Relaxed surfaces of ScAlW3O12 (P213)

Miller indices refer to the conventional cell with roughly a = 10.7 Å. A slab's termination, or an adsorbate's site, needn't be the most stable one. Unless it was free, the lattice is the bulk crystal's, which may come from another functional.

A (110) slab (8 Al, 96 O, 8 Sc and 24 W atoms), relaxed in r2SCAN with the first 94 atoms held:
136
Lattice="10.6512 0 0 0 15.0631 0 0 0 33.6724" pbc="T T F"
Sc 3.55 7.532 11.815
O 8.12 9.216 11.824
W 1.444 2.224 11.93
W 5.203 14.629 11.851
O 10.516 10.259 12.026
O 5.305 8.62 12.072
O 9.826 5.423 12.248
O 0.825 12.984 12.218
O 4.5 5.874 12.641
O 6.151 13.377 12.67
O 10.631 2.677 12.816
O 5.19 1.038 12.862
W 6.769 9.073 12.958
W 10.529 11.731 13.037
O 2.794 2.081 13.065
Sc 8.875 3.766 13.073
O 7.1 4.833 13.313
O 8.876 12.311 13.26
O 2.961 8.1 13.729
O 6.517 10.643 13.726
O 7.951 2.097 13.914
W 5.448 5.056 13.893
O 4.747 3.462 14.209
O 7.095 7.84 14.209
Al 4.13 1.691 14.327
Sc 7.102 12.551 14.327
O 0.579 11.415 14.631
O 3.556 14.945 14.636
O 7.69 14.465 14.896
O 9.46 4.367 14.982
W 7.383 1.107 15.262
O 5.461 6.067 15.365
W 3.268 8.466 15.434
O 5.346 12.808 15.415
O 5.627 1.347 15.483
O 2.961 2.199 15.707
O 5.024 8.687 15.674
O 2.364 9.917 15.893
W 3.882 13.695 15.868
Al 6.521 7.532 16.018
O 8.026 11.71 15.996
O 2.531 12.56 16.012
O 7.857 6.269 16.408
O 2.7 7.119 16.424
Al 1.195 11.297 16.402
O 7.69 8.912 16.526
W 9.207 5.134 16.551
O 8.287 1.566 16.712
O 10.35 10.142 16.746
O 0.302 2.419 16.937
O 0.021 6.021 17.004
W 8.594 10.363 16.985
O 0.135 12.762 17.055
W 2.058 2.658 17.158
O 4.135 14.462 17.438
O 2.364 4.364 17.524
O 8.882 3.883 17.784
O 5.905 7.414 17.789
Al 9.456 2.075 18.093
Sc 1.776 6.277 18.093
O 10.072 0.304 18.211
O 1.77 10.988 18.21
O 2.625 1.669 18.506
W 0.122 13.773 18.527
O 1.191 8.186 18.694
O 8.287 10.728 18.691
O 1.775 13.996 19.107
O 3.551 6.517 19.16
Sc 3.55 0 19.347
O 8.12 1.684 19.355
W 5.203 7.098 19.383
W 1.444 9.756 19.461
O 5.305 1.088 19.603
O 10.516 2.728 19.557
O 0.825 5.452 19.75
O 9.826 12.955 19.779
O 6.151 5.845 20.201
O 4.5 13.406 20.172
O 10.631 10.209 20.348
O 5.19 8.569 20.394
W 6.769 1.541 20.49
W 10.529 4.2 20.569
O 2.794 9.613 20.596
Sc 8.875 11.297 20.604
O 8.876 4.78 20.791
O 7.1 12.365 20.844
O 2.961 0.569 21.261
O 6.517 3.111 21.257
O 7.951 9.629 21.446
W 5.448 12.587 21.425
O 7.095 0.309 21.741
O 4.747 10.993 21.741
Sc 7.102 5.02 21.859
Al 4.13 9.222 21.859
O 9.893 11.687 7.229
O 2.852 9.978 7.918
O 7.995 13.327 8.414
W 9.347 12.31 8.74
O 10.645 5.354 9.491
O 0.472 9.795 9.484
W 2.228 10.189 9.485
O 0.046 13.312 9.499
O 8.787 10.925 9.858
O 2.451 11.896 10.001
O 6.035 15.06 10.425
Sc 1.682 13.755 10.532
O 9.883 7.807 10.603
O 3.064 9.022 10.62
Al 9.646 9.579 10.574
O 1.795 3.526 10.867
W 0.094 6.263 10.921
O 1.244 0.692 11.003
O 1.816 6.586 11.396
O 3.537 14.097 11.418
O 0.597 3.767 22.134
O 7.59 6.872 22.516
O 3.282 7.726 22.546
O 5.03 5.372 22.767
W 7.285 8.633 22.795
W 3.177 0.772 23.017
O 5.518 8.959 23.034
O 5.729 13.557 22.978
Al 6.442 0.131 23.353
O 4.937 1.024 23.448
O 7.843 3.872 23.519
W 3.651 6.201 23.516
O 2.252 2.172 23.696
Al 1.213 3.576 23.752
O 2.626 14.4 23.752
O 2.23 5.022 23.855
O 7.722 1.016 24.244
O 8.096 9.105 24.222
O 10.361 2.964 24.535
W 8.534 2.672 24.607
O 4.186 6.716 25.042
O 8.043 3.103 26.171

A (210) slab (12 Al, 144 O, 12 Sc and 36 W atoms), relaxed in r2SCAN with the first 128 atoms held:
204
Lattice="10.6512 0 0 0 23.8168 0 0 0 32.2235" pbc="T T F"
O 3.556 18.844 11.604
O 5.346 16.57 11.668
O 7.69 18.306 11.699
O 7.1 0.142 11.915
O 5.305 4.127 11.935
O 8.12 4.771 11.888
O 8.026 15.345 11.871
Al 4.13 20.657 11.883
Sc 1.776 9.528 12.143
O 10.35 13.62 12.087
Al 1.195 14.825 12.126
O 5.905 10.702 12.213
O 2.531 16.146 12.155
O 4.747 22.375 12.331
O 10.516 5.697 12.41
W 8.594 13.754 12.384
W 3.882 17.268 12.378
W 5.448 0.17 12.535
W 7.383 19.808 12.585
W 6.769 4.277 12.919
O 5.627 19.966 12.871
O 3.551 9.418 13.231
O 0.135 16.008 13.209
O 2.961 3.11 13.343
O 1.191 11.148 13.317
O 2.961 20.703 13.353
O 9.46 22.989 13.35
O 0.825 8.221 13.454
W 5.203 9.898 13.626
O 7.095 2.712 13.716
O 1.77 13.96 13.744
W 10.529 6.774 13.834
O 6.151 8.451 14.006
O 6.517 5.523 14.143
O 8.287 13.561 14.118
O 4.135 17.499 14.11
O 8.287 19.785 14.107
O 8.876 7.254 14.229
O 5.461 0.664 14.252
W 1.444 12.395 14.541
O 0.302 20.523 14.59
W 0.122 16.502 14.925
W 2.058 20.68 14.875
W 3.268 2.918 15.076
O 5.19 10.975 15.051
O 10.072 18.114 15.129
W 9.207 23.221 15.082
O 0.579 5.97 15.247
O 7.857 0.526 15.305
Al 6.521 1.847 15.334
Sc 7.102 7.144 15.318
O 5.024 3.052 15.373
O 10.631 12.544 15.525
O 1.775 16.529 15.545
O 2.7 1.327 15.589
O 2.794 11.9 15.572
Al 9.456 19.831 15.577
O 0.021 0.102 15.792
O 2.625 19.315 15.84
O 2.364 22.182 15.761
O 9.826 15.329 15.854
O 8.882 21.644 15.856
O 2.364 4.149 15.97
Sc 8.875 13.496 16.113
Sc 3.55 17.466 16.111
O 7.69 2.996 16.253
O 5.346 7.043 16.431
O 3.556 9.317 16.368
O 7.951 11.647 16.383
O 4.5 15.633 16.37
O 7.69 8.78 16.462
O 8.026 5.818 16.634
Al 4.13 11.13 16.646
O 7.1 14.432 16.678
O 5.305 18.417 16.698
O 8.12 19.061 16.651
Sc 1.776 0.001 16.906
O 10.35 4.093 16.85
Al 1.195 5.298 16.89
O 2.531 6.619 16.918
O 5.905 1.175 16.977
W 8.594 4.227 17.147
W 3.882 7.741 17.141
O 4.747 12.848 17.094
O 10.516 19.987 17.173
W 7.383 10.282 17.349
W 5.448 14.46 17.299
O 5.627 10.439 17.634
W 6.769 18.567 17.683
O 0.135 6.481 17.972
O 3.551 23.708 17.994
O 1.191 1.622 18.08
O 2.961 11.177 18.117
O 9.46 13.463 18.114
O 2.961 17.401 18.106
O 0.825 22.511 18.217
W 5.203 0.371 18.389
O 1.77 4.433 18.507
O 7.095 17.002 18.48
W 10.529 21.064 18.598
O 6.151 22.741 18.77
O 8.287 4.035 18.881
O 4.135 7.972 18.873
O 8.287 10.258 18.87
O 6.517 19.814 18.907
O 5.461 14.954 19.015
O 8.876 21.544 18.992
W 1.444 2.868 19.304
O 0.302 10.996 19.353
W 2.058 11.153 19.638
W 0.122 6.975 19.688
O 5.19 1.448 19.814
W 9.207 13.694 19.846
W 3.268 17.208 19.839
O 10.072 8.587 19.892
O 0.579 20.26 20.01
O 7.857 14.816 20.069
Al 6.521 16.137 20.097
O 5.024 17.342 20.137
Sc 7.102 21.434 20.081
O 2.794 2.374 20.336
O 10.631 3.018 20.289
O 1.775 7.003 20.309
Al 9.456 10.305 20.341
O 2.7 15.617 20.352
O 2.364 12.656 20.525
O 8.882 12.118 20.619
O 0.021 14.392 20.556
O 5.797 20.211 7.536
O 0.117 2.056 8.277
O 2.761 6.719 8.449
O 1.438 21.757 8.354
O 3.682 18.682 8.55
O 9.656 8.861 8.609
O 2.792 12.484 8.559
W 5.248 19.305 8.881
O 6.393 17.796 9.172
O 0.359 6.051 9.84
O 1.439 0.247 10.014
W 0.17 2.146 9.969
W 2.106 6.47 10.002
W 1.421 22.281 9.978
W 9.064 8.862 10.197
O 7.582 10.042 10.197
O 5.118 12.299 10.229
W 3.244 12.488 10.19
O 9.924 3.708 10.327
O 5.217 20.359 10.382
O 1.808 2.691 10.593
Sc 7.017 16.836 10.64
O 9.645 0.952 10.745
O 8.779 7.121 10.66
Al 6.561 11.356 10.738
O 10.426 21.908 10.685
O 3.025 5.151 10.805
Al 9.619 5.4 10.858
O 2.627 10.998 10.888
O 2.752 21.454 10.901
O 2.291 8.006 10.966
O 2.269 13.847 10.991
O 10.384 9.505 11.209
Sc 3.471 3.235 11.389
O 7.719 12.569 11.373
Sc 8.964 23.057 11.379
O 4.514 1.378 11.617
O 7.908 21.183 11.649
O 9.84 5.767 20.607
O 2.582 9.779 20.574
Sc 8.797 3.91 20.835
Sc 3.638 7.905 20.845
O 2.394 18.393 20.85
O 5.058 21.457 21.015
O 7.595 17.115 21.232
O 8.078 9.508 21.322
O 7.953 19.964 21.336
O 7.616 22.956 21.258
Al 4.294 1.745 21.366
O 8.351 1.994 21.419
O 4.319 6.193 21.479
O 5.1 9.054 21.538
Al 1.235 19.606 21.486
O 3.454 0.024 21.563
O 7.134 4.454 21.63
Sc 1.691 14.125 21.584
O 10.543 10.603 21.842
O 4.598 3.437 21.896
W 8.569 18.473 22.033
O 10.444 18.663 21.994
O 2.257 20.92 22.027
W 3.739 22.1 22.027
W 7.431 0.675 22.222
O 6.764 6.898 22.209
W 6.747 8.68 22.245
W 5.496 4.999 22.254
O 5.685 1.094 22.383
O 1.067 13.166 23.051
W 10.574 11.657 23.342
O 4.33 22.101 23.615
O 9.007 12.279 23.674
O 8.118 18.477 23.664
O 8.086 0.426 23.774
O 5.443 5.089 23.946
O 6.764 9.204 23.87
O 0.472 10.751 24.687

A (210) slab (20 Al, 240 O, 20 Sc and 60 W atoms), relaxed in r2SCAN with the first 132 atoms held:
340
Lattice="10.6512 0 0 0 23.8168 0 0 0 41.7502" pbc="T T F"
O 5.346 7.043 16.431
O 3.556 9.317 16.368
O 7.951 11.647 16.383
O 4.5 15.633 16.37
O 7.69 8.78 16.462
O 8.026 5.818 16.634
Al 4.13 11.13 16.646
O 7.1 14.432 16.678
O 5.305 18.417 16.698
O 8.12 19.061 16.651
Sc 1.776 0.001 16.906
O 10.35 4.093 16.85
Al 1.195 5.298 16.89
O 2.531 6.619 16.918
O 5.905 1.175 16.977
W 8.594 4.227 17.147
W 3.882 7.741 17.141
O 4.747 12.848 17.094
O 10.516 19.987 17.173
W 7.383 10.282 17.349
W 5.448 14.46 17.299
O 5.627 10.439 17.634
W 6.769 18.567 17.683
O 0.135 6.481 17.972
O 3.551 23.708 17.994
O 1.191 1.622 18.08
O 2.961 11.177 18.117
O 9.46 13.463 18.114
O 2.961 17.401 18.106
O 0.825 22.511 18.217
W 5.203 0.371 18.389
O 1.77 4.433 18.507
O 7.095 17.002 18.48
W 10.529 21.064 18.598
O 6.151 22.741 18.77
O 8.287 4.035 18.881
O 4.135 7.972 18.873
O 8.287 10.258 18.87
O 6.517 19.814 18.907
O 5.461 14.954 19.015
O 8.876 21.544 18.992
W 1.444 2.868 19.304
O 0.302 10.996 19.353
W 2.058 11.153 19.638
W 0.122 6.975 19.688
O 5.19 1.448 19.814
W 9.207 13.694 19.846
W 3.268 17.208 19.839
O 10.072 8.587 19.892
O 0.579 20.26 20.01
O 7.857 14.816 20.069
Al 6.521 16.137 20.097
O 5.024 17.342 20.137
Sc 7.102 21.434 20.081
O 2.794 2.374 20.336
O 10.631 3.018 20.289
O 1.775 7.003 20.309
Al 9.456 10.305 20.341
O 2.7 15.617 20.352
O 2.364 12.656 20.525
O 9.826 5.802 20.617
O 2.625 9.788 20.604
O 8.882 12.118 20.619
O 0.021 14.392 20.556
O 2.364 18.439 20.734
Sc 8.875 3.969 20.876
Sc 3.55 7.939 20.874
O 7.69 17.286 21.016
O 7.951 2.12 21.147
O 4.5 6.106 21.133
O 3.556 23.608 21.131
O 5.346 21.333 21.194
O 7.69 23.07 21.226
Al 4.13 1.604 21.41
O 7.1 4.906 21.441
O 8.12 9.535 21.414
O 8.026 20.108 21.398
O 5.305 8.891 21.461
O 10.35 18.383 21.614
Sc 1.776 14.291 21.669
O 5.905 15.465 21.74
Al 1.195 19.588 21.653
O 2.531 20.909 21.681
O 4.747 3.321 21.858
O 10.516 10.461 21.936
W 8.594 18.517 21.911
W 3.882 22.031 21.905
W 7.383 0.755 22.112
W 5.448 4.933 22.062
O 5.627 0.912 22.397
W 6.769 9.04 22.446
O 0.135 20.771 22.735
O 3.551 14.181 22.758
O 1.191 15.912 22.843
O 2.961 1.65 22.88
O 9.46 3.936 22.877
O 2.961 7.874 22.869
O 0.825 12.984 22.981
O 7.095 7.475 23.243
W 5.203 14.661 23.152
O 1.77 18.723 23.271
W 10.529 11.537 23.361
O 6.151 13.214 23.533
O 8.287 0.732 23.634
O 8.287 18.325 23.644
O 4.135 22.262 23.637
O 6.517 10.287 23.67
O 5.461 5.427 23.778
O 8.876 12.017 23.756
O 0.302 1.469 24.116
W 1.444 17.158 24.068
W 2.058 1.627 24.402
W 0.122 21.265 24.452
W 9.207 4.167 24.609
W 3.268 7.681 24.603
O 5.19 15.738 24.577
O 10.072 22.877 24.656
O 7.857 5.289 24.832
O 0.579 10.733 24.774
Sc 7.102 11.907 24.844
Al 6.521 6.61 24.861
O 5.024 7.815 24.9
Al 9.456 0.778 25.104
O 2.7 6.09 25.116
O 2.794 16.664 25.099
O 10.631 17.308 25.052
O 1.775 21.293 25.072
O 2.364 3.129 25.288
O 0.021 4.865 25.319
O 2.625 0.262 25.367
O 8.882 2.591 25.383
O 9.826 20.092 25.381
O 4.318 19.15 7.68
O 0.053 2.101 8.251
O 1.324 21.74 8.255
O 2.825 6.815 8.414
O 9.598 8.797 8.534
O 3.104 12.833 8.712
O 6.402 17.783 9.247
W 4.81 18.729 9.255
O 1.422 0.282 9.848
W 0.265 2.181 9.933
O 0.466 6.103 9.872
W 1.311 22.324 9.859
W 2.214 6.519 9.977
O 3.636 17.626 10.017
W 9.073 8.756 10.145
O 7.594 9.879 10.273
W 3.437 12.366 10.309
O 1.954 2.709 10.445
O 10.102 3.763 10.358
O 5.268 12.013 10.433
O 4.921 20.157 10.364
O 8.805 7.026 10.61
O 2.492 10.903 10.637
O 10.318 22.008 10.579
O 9.762 1.056 10.835
O 3.173 5.214 10.755
O 2.622 21.511 10.818
Al 9.752 5.425 10.9
Sc 7.059 16.968 10.885
O 2.384 8.013 10.987
Al 6.775 11.263 10.95
O 10.405 9.402 11.152
O 8.044 12.501 11.239
Sc 3.51 3.324 11.382
O 2.743 13.63 11.408
Sc 8.978 23.194 11.442
O 4.489 1.474 11.493
O 8.16 15.325 11.49
O 7.099 0.309 11.7
O 10.65 13.837 11.68
O 7.759 21.441 11.736
O 8.253 4.748 11.823
O 5.377 16.79 11.84
O 7.775 18.537 11.774
Al 3.95 20.815 11.836
O 5.449 4.081 11.888
O 2.336 16.182 11.891
Sc 1.666 9.553 11.986
W 8.901 13.83 12.091
O 3.217 19.052 12.122
O 4.8 22.478 12.093
W 3.67 17.348 12.217
Al 1.504 14.685 12.312
W 5.464 0.28 12.364
O 10.598 5.83 12.49
O 6.332 10.735 12.564
W 7.294 20.033 12.666
W 6.901 4.273 12.862
O 3.601 9.775 13.033
O 5.548 20.093 12.952
O 2.921 3.191 13.333
O 1.06 11.192 13.286
O 0.196 15.873 13.292
O 2.947 21.162 13.41
O 9.53 23.078 13.398
O 0.945 8.321 13.569
O 7.197 2.743 13.737
W 5.216 9.934 13.708
O 8.649 13.648 13.82
W 10.578 6.914 13.905
O 1.832 13.902 13.898
O 3.81 17.192 13.989
O 5.513 0.713 14.11
O 6.637 5.551 14.068
O 5.92 8.366 14.096
O 8.908 7.418 14.233
O 8.209 19.989 14.181
W 1.408 12.307 14.597
O 0.293 20.541 14.571
W 2.05 20.741 14.858
W 0.069 16.508 14.963
O 10.002 18.131 15.038
W 3.258 2.927 15.057
O 5.212 10.993 15.132
W 9.229 23.279 15.13
O 7.84 0.531 15.333
Al 6.517 1.853 15.295
O 5.016 3.045 15.341
O 0.558 6.037 15.302
Sc 7.11 7.121 15.308
O 2.696 1.326 15.548
O 2.765 11.761 15.574
O 10.618 12.507 15.607
O 2.714 19.287 15.624
Al 9.454 19.873 15.577
O 1.663 16.545 15.704
O 0.011 0.211 15.844
O 9.717 15.364 15.882
O 8.954 21.707 15.927
O 2.303 22.113 15.941
O 2.363 4.148 15.974
Sc 8.878 13.503 16.12
Sc 3.534 17.454 16.051
O 7.676 2.998 16.27
O 2.351 8.911 25.48
Sc 3.553 22.222 25.63
Sc 8.86 18.271 25.699
O 7.689 7.76 25.776
O 7.629 13.612 25.81
O 3.628 14.018 25.823
O 5.337 11.698 25.907
O 4.391 20.361 25.869
O 6.989 19.181 26.046
O 8.04 16.438 26.126
O 5.293 23.218 26.143
O 8.09 0.148 26.177
O 8.021 10.582 26.203
Al 4.128 15.852 26.173
Sc 1.785 4.788 26.442
O 5.884 5.872 26.448
O 10.342 8.864 26.409
O 2.514 11.378 26.418
Al 1.192 10.055 26.456
O 10.538 0.915 26.619
W 3.904 12.447 26.62
W 8.583 8.982 26.694
O 4.676 17.594 26.712
W 5.394 19.217 26.787
W 7.376 14.984 26.892
O 5.619 15.184 27.179
W 6.734 23.418 27.153
O 3.583 4.491 27.518
O 0.187 11.195 27.64
O 2.883 15.736 27.57
O 0.595 3.543 27.655
O 1.311 6.357 27.682
W 5.253 4.995 27.845
O 9.136 18.534 27.761
O 7.157 21.823 27.853
O 3.323 22.077 27.931
W 10.542 1.975 28.042
O 1.872 9.166 28.013
O 6.271 3.588 28.182
O 8.272 14.563 28.341
O 8.246 8.717 28.417
O 4.204 12.647 28.353
O 6.385 0.716 28.464
O 5.522 19.852 28.458
O 8.927 2.133 28.717
O 0.223 15.633 28.798
W 1.575 7.636 28.888
W 1.968 15.692 29.084
O 1.006 1.174 29.186
O 5.272 6.078 29.261
W 0.138 11.628 29.386
Al 6.83 21.04 29.438
W 8.996 18.378 29.533
O 8.542 16.673 29.628
O 10.126 13.248 29.657
W 3.576 21.896 29.659
Sc 6.991 2.356 29.765
O 2.927 7.16 29.927
O 0.123 7.828 29.862
Al 9.276 14.911 29.914
O 0.052 18.936 29.91
O 7.661 19.543 29.859
O 2.434 14.284 30.014
O 2.449 17.188 29.976
O 1.773 11.6 30.05
O 5.324 21.888 30.071
O 9.815 10.435 30.258
Sc 3.652 12.531 30.308
O 2.835 20.4 30.26
O 8.069 22.095 30.343
Sc 8.836 8.584 30.368
O 2.718 23.224 30.511
O 5.079 2.506 30.598
Al 1.449 0.645 30.8
O 7.709 3.896 30.763
Al 4.426 6.483 30.85
O 4.437 10.852 30.915
O 7.948 14.214 30.932
Sc 1.733 18.757 30.866
O 8.499 6.695 30.995
O 7.818 1.006 31.113
O 3.479 4.882 31.14
O 4.992 13.718 31.171
O 7.279 9.199 31.305
O 10.594 23.712 31.317
O 4.776 8.146 31.393
O 10.247 15.568 31.386
W 8.763 23.359 31.441
O 2.268 2.029 31.477
W 3.747 3.152 31.605
O 8.961 18.1 31.734
W 7.539 5.389 31.774
W 5.59 9.727 31.817
O 5.792 5.806 31.878
O 6.748 11.627 31.902
W 6.636 13.401 31.891
W 10.135 16.996 32.495
O 1.076 17.942 32.503
O 8.43 22.893 33.038
O 4.273 3.112 33.216
O 8.151 5.093 33.336
O 5.378 9.808 33.499
O 6.649 13.986 33.496
O 9.643 16.576 34.07

A (100) slab (4 Al, 48 O, 4 Sc and 12 W atoms), relaxed in r2SCAN with the first 38 atoms held:
68
Lattice="10.6512 0 0 0 10.6512 0 0 0 29.1007" pbc="T T F"
O 4.135 1.775 11.85
O 10.072 2.961 11.756
O 6.517 7.1 11.925
O 0.579 8.287 12.019
O 5.305 4.5 12.186
O 2.531 10.072 12.186
W 6.769 5.448 12.493
O 0.135 0.302 12.781
Sc 3.55 3.55 12.774
O 8.026 9.46 12.776
W 0.122 2.058 13.107
O 1.775 2.625 13.359
Al 1.195 9.456 13.355
O 2.961 5.305 13.725
O 2.364 8.12 13.971
O 7.095 5.461 14.249
O 10.35 8.882 14.415
W 8.594 9.207 14.428
O 4.5 2.961 14.53
O 9.826 2.364 14.571
W 3.268 6.769 14.673
O 5.024 7.095 14.686
O 1.77 10.516 14.852
O 7.69 7.857 15.129
O 8.287 0.021 15.375
O 7.1 2.7 15.741
Al 6.521 6.521 15.746
W 5.448 3.268 15.994
Sc 8.875 1.776 16.326
O 5.461 5.024 16.32
O 2.7 6.517 16.325
W 1.444 10.529 16.608
O 10.631 0.825 16.915
O 7.857 5.905 16.915
O 5.905 7.69 17.082
O 1.191 8.876 17.176
O 4.747 2.364 17.345
O 9.46 3.551 17.251
O 7.472 1.409 7.498
W 7.619 1.795 9.154
O 0.765 7.956 9.222
O 8.912 3.151 9.353
O 3.153 0.338 9.598
O 6.111 2.44 9.674
O 7.864 0.215 10.111
O 8.83 8.016 10.348
Al 9.468 4.181 10.606
O 10.502 5.601 10.586
W 10.519 7.469 10.577
Sc 7.234 9.208 10.936
O 5.306 9.751 11.081
W 3.806 0.141 11.158
O 8.125 4.739 11.587
O 2.8 0.587 17.513
W 9.131 5.185 17.943
O 10.631 6.225 18.019
Sc 1.909 6.769 18.164
Al 4.142 1.145 18.494
W 5.193 8.508 18.524
O 5.176 10.376 18.515
O 3.504 7.96 18.753
O 2.538 5.11 18.989
O 0.785 2.885 19.427
O 8.479 4.988 19.503
O 3.586 2.175 19.747
W 2.293 3.531 19.947
O 6.091 8.02 19.879
O 2.146 3.916 21.603

A (100) slab (8 Al, 96 O, 8 Sc and 24 W atoms), relaxed in r2SCAN with the first 38 atoms held:
136
Lattice="10.6512 0 0 0 10.6512 0 0 0 39.7519" pbc="T T F"
O 5.905 7.69 17.082
O 1.191 8.876 17.176
O 4.747 2.364 17.345
O 9.46 3.551 17.251
O 2.794 0.579 17.512
O 0.021 6.151 17.512
W 9.207 5.203 17.818
O 7.951 1.191 18.101
Sc 1.776 7.102 18.1
O 5.19 10.35 18.106
W 5.203 8.594 18.432
Al 4.13 1.195 18.681
O 3.551 8.026 18.685
O 2.364 5.346 19.051
O 2.961 2.531 19.297
O 8.882 5.19 19.574
O 5.627 1.77 19.741
W 7.383 1.444 19.754
O 0.825 7.69 19.855
O 6.151 8.287 19.897
O 0.302 3.556 20.011
W 2.058 3.882 19.998
O 3.556 0.135 20.178
O 8.287 2.794 20.455
O 7.69 10.631 20.701
Al 9.456 4.13 21.071
O 8.876 7.951 21.067
W 10.529 7.383 21.32
O 10.516 5.627 21.646
O 2.625 4.135 21.651
Sc 7.102 8.875 21.652
W 3.882 0.122 21.934
O 8.12 4.747 22.24
O 5.346 9.826 22.24
O 10.072 2.961 22.407
O 4.135 1.775 22.501
O 6.517 7.1 22.576
O 0.579 8.287 22.67
O 7.396 1.507 7.499
O 0.676 7.9 9.109
W 7.531 1.851 9.167
O 8.798 3.204 9.435
O 2.948 0.214 9.666
O 6 2.421 9.72
O 7.87 0.282 10.094
O 8.76 8.105 10.292
W 10.425 7.476 10.483
O 10.343 5.63 10.568
Al 9.355 4.194 10.715
Sc 7.236 9.312 10.963
O 5.298 9.859 10.987
W 3.753 0.14 11.161
O 7.956 4.776 11.635
O 3.983 1.838 11.772
O 10.149 3.039 11.809
O 6.561 7.281 11.893
O 0.52 8.255 11.924
O 5.096 4.769 12.118
O 2.677 9.957 12.327
W 6.619 5.625 12.46
O 0.242 0.315 12.662
Sc 3.685 3.452 12.849
O 7.899 9.706 12.843
W 0.206 2.033 13.102
Al 1.197 9.387 13.246
O 1.83 2.658 13.373
O 2.903 5.219 13.73
O 2.211 8.009 14.014
O 6.956 5.52 14.212
O 10.271 8.933 14.311
W 8.53 9.259 14.436
O 4.628 2.923 14.516
O 9.895 2.235 14.571
W 3.179 6.693 14.679
O 4.926 7.084 14.701
O 1.705 10.502 14.846
O 7.634 7.869 15.077
O 8.274 10.641 15.507
Al 6.485 6.542 15.737
O 7.16 2.749 15.813
W 5.497 3.276 16.03
O 2.656 6.425 16.346
Sc 8.921 1.759 16.363
O 5.456 5.026 16.352
W 1.442 10.527 16.606
O 7.867 5.903 16.887
O 10.645 0.83 16.972
O 5.32 4.495 22.78
O 2.541 10.074 22.865
W 6.768 5.45 23.146
O 0.131 0.299 23.4
Sc 3.595 3.566 23.389
O 7.981 9.552 23.406
W 0.171 2.05 23.722
O 1.834 2.577 23.939
Al 1.159 9.435 24.015
O 2.949 5.336 24.245
O 2.308 8.107 24.675
O 7.031 5.475 24.906
O 10.251 8.893 25.051
W 8.505 9.284 25.073
O 9.954 2.403 25.236
O 4.569 3.09 25.181
W 3.204 6.718 25.316
O 4.946 7.044 25.441
O 1.63 10.457 25.54
O 7.536 7.968 25.738
O 8.229 0.107 26.022
O 7.156 2.667 26.379
Al 6.522 6.589 26.506
W 5.532 3.293 26.65
Sc 9.011 1.873 26.903
O 2.573 6.27 26.909
O 5.568 5.011 27.09
W 1.294 10.351 27.292
O 8.002 6.02 27.425
O 10.422 0.557 27.634
O 5.846 7.722 27.828
O 4.823 2.287 27.943
O 1.235 8.696 27.859
O 9.309 3.488 27.98
O 2.63 0.549 28.117
W 9.079 5.185 28.591
O 10.623 6.118 28.765
Sc 1.91 6.665 28.789
Al 4.029 1.131 29.037
O 5.017 10.347 29.184
W 5.1 8.501 29.269
O 3.434 7.872 29.46
O 2.545 5.044 29.658
O 0.674 2.905 30.032
O 8.274 5.112 30.086
O 3.473 2.121 30.317
W 2.205 3.474 30.585
O 6.001 8.077 30.643
O 2.07 3.818 32.253
